Relaxed surfaces of IrGaSi6 (R-3m)

Miller indices refer to the conventional cell with roughly a = 3.9 Å, c = 203.9 Å. A slab's termination, or an adsorbate's site, needn't be the most stable one. Unless it was free, the lattice is the bulk crystal's, which may come from another functional.

A (0001) slab (6 Ga, 6 Ir and 36 Si atoms), relaxed in r2SCAN with the first 40 atoms held:
48
Lattice="3.8905 0 0 -1.9453 3.3693 0 0 0 80.8904" pbc="T T F"
Ir 0 2.246 11.7
Ga 0 0 12.959
Si 0 2.246 14.475
Ir 0 0 15.462
Ga 1.945 1.123 16.609
Si 0 0 18.023
Ir 1.945 1.123 19.169
Ga 0 2.246 19.97
Si 1.945 1.123 21.685
Si 0 0 22.592
Si 0 0 24.941
Si 0 2.246 25.71
Si 0 2.246 28.07
Si 1.945 1.123 28.84
Si 1.945 1.123 31.199
Si 0 0 31.969
Si 0 0 34.328
Si 0 2.246 35.099
Si 0 2.246 37.458
Si 1.945 1.123 38.229
Si 1.945 1.123 40.588
Si 0 0 41.359
Si 0 0 43.717
Si 0 2.246 44.488
Si 0 2.246 46.847
Si 1.945 1.123 47.618
Si 1.945 1.123 49.977
Si 0 0 50.748
Si 0 0 53.107
Si 0 2.246 53.878
Si 0 2.246 56.237
Si 1.945 1.123 57.007
Si 1.945 1.123 59.366
Si 0 0 60.136
Si 0 0 62.496
Si 0 2.246 63.265
Si 0 2.246 65.613
Si 1.945 1.123 66.521
Ga 0 0 68.236
Ir 1.945 1.123 69.036
Ga 0 0 7.251
Ir 1.945 1.123 8.423
Si 0 2.246 9.306
Si 1.945 1.123 10.836
Si 0 2.246 70.184
Ga 1.945 1.123 71.581
Ir 0 2.246 72.707
Si 0 0 73.479

A (0001) slab (6 Ga, 6 Ir and 36 Si atoms), relaxed in r2SCAN with the first 40 atoms held:
48
Lattice="3.8905 0 0 -1.9453 3.3693 0 0 0 80.692" pbc="T T F"
Ir 0 2.246 11.668
Si 0 0 12.655
Ga 0 2.246 14.171
Ir 0 0 15.43
Si 1.945 1.123 16.298
Si 0 0 17.843
Ir 1.945 1.123 18.711
Ga 0 2.246 19.97
Si 1.945 1.123 21.486
Ir 0 2.246 22.473
Ga 0 0 23.62
Si 0 2.246 25.034
Ir 0 0 26.18
Ga 1.945 1.123 26.981
Si 0 0 28.696
Si 0 2.246 29.603
Si 0 2.246 31.952
Si 1.945 1.123 32.721
Si 1.945 1.123 35.081
Si 0 0 35.851
Si 0 0 38.21
Si 0 2.246 38.98
Si 0 2.246 41.339
Si 1.945 1.123 42.11
Si 1.945 1.123 44.469
Si 0 0 45.24
Si 0 0 47.599
Si 0 2.246 48.37
Si 0 2.246 50.728
Si 1.945 1.123 51.499
Si 1.945 1.123 53.858
Si 0 0 54.629
Si 0 0 56.988
Si 0 2.246 57.759
Si 0 2.246 60.118
Si 1.945 1.123 60.889
Si 1.945 1.123 63.248
Si 0 0 64.018
Si 0 0 66.377
Si 0 2.246 67.147
Ga 0 0 6.919
Ir 1.945 1.123 8.058
Si 0 2.246 9.069
Ga 1.945 1.123 10.531
Si 0 2.246 69.514
Si 1.945 1.123 70.269
Si 1.945 1.123 72.653
Si 0 0 73.246
